Relaxed surfaces of Sc3N2H2 (R-3m)

Miller indices refer to the conventional cell with roughly a = 3.2 Å, c = 23.6 Å. A slab's termination, or an adsorbate's site, needn't be the most stable one. Unless it was free, the lattice is the bulk crystal's, which may come from another functional.

A (01-15) slab (10 H, 10 N and 15 Sc atoms), relaxed in r2SCAN:
35
Lattice="3.2245 0 0 1.6122 9.2184 0 0 0 25.9474" pbc="T T F"
H 3.224 2.952 7.125
Sc 1.612 1.668 7.887
N 3.224 0.202 8.064
Sc 3.224 7.818 8.281
N 1.612 6.225 8.355
Sc 3.225 4.773 8.479
H 1.612 3.496 8.791
H 1.612 1.523 9.83
Sc 3.224 0.336 10.282
N 3.224 8.003 10.42
Sc 1.612 6.407 10.604
N 3.224 4.807 10.678
Sc 1.613 3.289 10.85
H 3.224 2.094 11.261
H 3.225 0.083 12.28
Sc 3.224 8.112 12.676
N 1.612 6.577 12.838
Sc 3.224 4.989 12.974
N 1.612 3.401 13.11
Sc 3.225 1.865 13.272
H 1.612 0.676 13.668
H 3.225 7.884 14.686
Sc 1.612 6.689 15.097
Sc 1.612 3.571 15.344
N 3.225 5.171 15.27
N 3.225 1.975 15.528
Sc 1.613 0.424 15.665
H 1.613 8.455 16.117
H 1.612 6.482 17.157
Sc 3.224 5.205 17.469
N 1.613 3.753 17.592
Sc 3.225 2.16 17.666
N 1.613 0.558 17.884
Sc 1.613 8.309 18.06
H 3.225 7.026 18.822

A (0001) slab (4 H, 4 N and 6 Sc atoms), relaxed in r2SCAN:
14
Lattice="3.2245 0 0 -1.6122 2.7925 0 0 0 29.6217" pbc="T T F"
H 0 0 7.315
Sc 1.612 0.931 8.36
N 0 1.862 9.483
Sc 0 0 10.869
N 1.612 0.931 12.127
Sc 0 1.862 13.368
H 0 0 14.203
H 0 1.862 15.418
Sc 0 0 16.254
N 1.612 0.931 17.494
Sc 0 1.862 18.752
N 0 0 20.139
Sc 1.612 0.931 21.261
H 0 1.862 22.307

A (01-18) slab (12 H, 12 N and 18 Sc atoms), relaxed in r2SCAN:
42
Lattice="3.2245 0 0 0 10.8981 0 0 0 25.8227" pbc="T T F"
H 1.612 2.839 7.308
Sc 0 4.146 7.553
N 1.612 5.543 7.693
H 1.612 0.516 7.846
Sc 0 7.104 7.98
N 1.612 8.654 8.11
Sc 0 10.128 8.262
Sc 1.612 2.06 9.406
H 0 0.815 9.512
N 0 3.576 9.583
Sc 1.612 5.197 9.938
N 0 6.765 10.098
H 0 9.561 10.121
Sc 1.612 8.319 10.306
Sc 0 0.173 11.485
N 1.612 1.698 11.642
H 1.612 9.828 11.624
Sc 0 3.257 11.902
N 1.612 4.837 12.112
H 1.612 7.617 12.178
Sc 0 6.38 12.308
Sc 1.612 9.141 13.514
H 0 7.905 13.644
N 0 10.685 13.71
Sc 1.612 1.367 13.92
N 0 2.926 14.181
H 0 5.694 14.199
Sc 1.612 4.451 14.337
Sc 0 7.202 15.517
H 1.612 5.96 15.701
N 1.612 8.756 15.725
Sc 0 10.325 15.884
N 1.612 1.048 16.239
H 1.612 3.809 16.311
Sc 0 2.564 16.416
Sc 1.612 5.393 17.561
N 0 6.868 17.712
Sc 1.612 8.417 17.843
H 0 4.107 17.977
N 0 9.979 18.13
Sc 1.612 0.478 18.27
H 0 1.785 18.515

A (0 1 -1 11) slab (12 H, 12 N and 18 Sc atoms), relaxed in r2SCAN:
42
Lattice="3.2245 0 0 1.6122 12.9675 0 0 0 25.3818" pbc="T T F"
H 3.224 12.577 7.322
Sc 3.224 0.986 7.736
N 1.612 2.321 8.055
Sc 3.224 3.854 8.581
N 1.612 5.345 8.925
H 1.612 10.476 9.02
H 1.612 8.125 9.065
Sc 3.224 6.801 9.295
Sc 3.224 11.709 9.335
N 3.224 0.174 9.685
Sc 1.612 1.709 10.265
N 3.224 3.21 10.634
H 3.224 8.189 10.763
Sc 1.612 9.421 10.873
H 3.224 5.951 11.04
Sc 1.612 4.709 11.057
N 3.224 10.913 11.325
Sc 1.612 12.454 11.905
N 1.612 0.99 12.372
H 1.612 6.001 12.581
Sc 3.224 7.232 12.585
Sc 3.224 2.482 12.796
H 1.612 3.713 12.801
N 1.612 8.724 13.01
Sc 3.224 10.228 13.477
N 1.612 11.769 14.057
H 3.224 3.764 14.342
Sc 1.612 5.005 14.325
Sc 1.612 0.293 14.509
H 3.224 1.525 14.619
N 3.224 6.505 14.748
Sc 1.612 8.005 15.116
N 3.224 9.54 15.697
Sc 1.612 10.973 16.047
Sc 3.224 2.914 16.087
H 1.612 1.59 16.317
H 3.224 12.206 16.362
N 1.612 4.369 16.457
Sc 3.224 5.86 16.801
N 1.612 7.393 17.327
Sc 3.224 8.728 17.646
H 1.612 10.105 18.06
